Relaxed structures: Ti3N2

In Ti3N2, one N atom in 14 was replaced by C or O. All runs used one cell of 35 atoms, in which the atoms and the lattice relaxed.

Ti3N2 (R-3m), relaxed in PBEsol:
{"group": "R-3m", "cell": {"a": 2.981, "c": 21.307}, "sites": [["N", "6c", 0, 0, 0.3914], ["Ti", "3a", 0, 0, 0], ["Ti", "6c", 0, 0, 0.2226]]}

C substituting for N in Ti3N2 (R-3m), 1 in 14, relaxed in r2SCAN:
{"group": "R3", "cell": {"a": 7.947, "c": 21.51}, "sites": [["C", "3a", 0, 0, 0.4655], ["N", "3a", 0, 0, 0.2482], ["N", "9b", 0.0474, 0.2373, 0.1328], ["N", "9b", 0.0479, 0.2379, 0.915], ["N", "9b", 0.1424, 0.7143, 0.2484], ["N", "9b", 0.1429, 0.7133, 0.4661], ["Ti", "3a", 0, 0, 0.0793], ["Ti", "3a", 0, 0, 0.6349], ["Ti", "3a", 0, 0, 0.8573], ["Ti", "9b", 0.0465, 0.238, 0.7462], ["Ti", "9b", 0.0476, 0.2383, 0.3012], ["Ti", "9b", 0.0476, 0.2369, 0.5236], ["Ti", "9b", 0.1406, 0.7149, 0.0794], ["Ti", "9b", 0.1429, 0.7143, 0.8572], ["Ti", "9b", 0.1438, 0.7154, 0.6351]]}

C substituting for N in Ti3N2 (R-3m), 1 in 14, relaxed in PBEsol:
{"group": "R3", "cell": {"a": 7.901, "c": 21.325}, "sites": [["C", "3a", 0, 0, 0.9634], ["N", "3a", 0, 0, 0.18], ["N", "9b", 0.0468, 0.8095, 0.6295], ["N", "9b", 0.0476, 0.8091, 0.8465], ["N", "9b", 0.1433, 0.4291, 0.9628], ["N", "9b", 0.1433, 0.4287, 0.1799], ["Ti", "3a", 0, 0, 0.3487], ["Ti", "3a", 0, 0, 0.5713], ["Ti", "3a", 0, 0, 0.7942], ["Ti", "9b", 0.0474, 0.8093, 0.238], ["Ti", "9b", 0.0482, 0.8073, 0.0155], ["Ti", "9b", 0.0487, 0.8105, 0.4607], ["Ti", "9b", 0.1418, 0.4286, 0.3485], ["Ti", "9b", 0.1426, 0.4284, 0.7945], ["Ti", "9b", 0.1434, 0.4291, 0.5715]]}

O substituting for N in Ti3N2 (R-3m), 1 in 14, relaxed in r2SCAN:
{"group": "R3", "cell": {"a": 7.919, "c": 21.538}, "sites": [["N", "3a", 0, 0, 0.752], ["N", "9b", 0.0477, 0.8102, 0.419], ["N", "9b", 0.0488, 0.8096, 0.2002], ["N", "9b", 0.1419, 0.4275, 0.5337], ["N", "9b", 0.1426, 0.4282, 0.7522], ["O", "3a", 0, 0, 0.5326], ["Ti", "3a", 0, 0, 0.1432], ["Ti", "3a", 0, 0, 0.3649], ["Ti", "3a", 0, 0, 0.9208], ["Ti", "9b", 0.0463, 0.8087, 0.0314], ["Ti", "9b", 0.0464, 0.8083, 0.8098], ["Ti", "9b", 0.0479, 0.8072, 0.5893], ["Ti", "9b", 0.1375, 0.4224, 0.1413], ["Ti", "9b", 0.1429, 0.4281, 0.9207], ["Ti", "9b", 0.1436, 0.4295, 0.3645]]}

O substituting for N in Ti3N2 (R-3m), 1 in 14, relaxed in PBEsol:
{"group": "R3", "cell": {"a": 7.879, "c": 21.333}, "sites": [["N", "3a", 0, 0, 0.2485], ["N", "9b", 0.0476, 0.2389, 0.1325], ["N", "9b", 0.0477, 0.2384, 0.915], ["N", "9b", 0.143, 0.7152, 0.466], ["N", "9b", 0.1434, 0.7144, 0.2482], ["O", "3a", 0, 0, 0.4666], ["Ti", "3a", 0, 0, 0.0797], ["Ti", "3a", 0, 0, 0.6346], ["Ti", "3a", 0, 0, 0.8569], ["Ti", "9b", 0.0475, 0.2373, 0.3017], ["Ti", "9b", 0.0483, 0.2386, 0.7465], ["Ti", "9b", 0.0484, 0.2433, 0.5251], ["Ti", "9b", 0.1405, 0.7146, 0.0781], ["Ti", "9b", 0.1419, 0.7135, 0.8569], ["Ti", "9b", 0.142, 0.713, 0.6347]]}
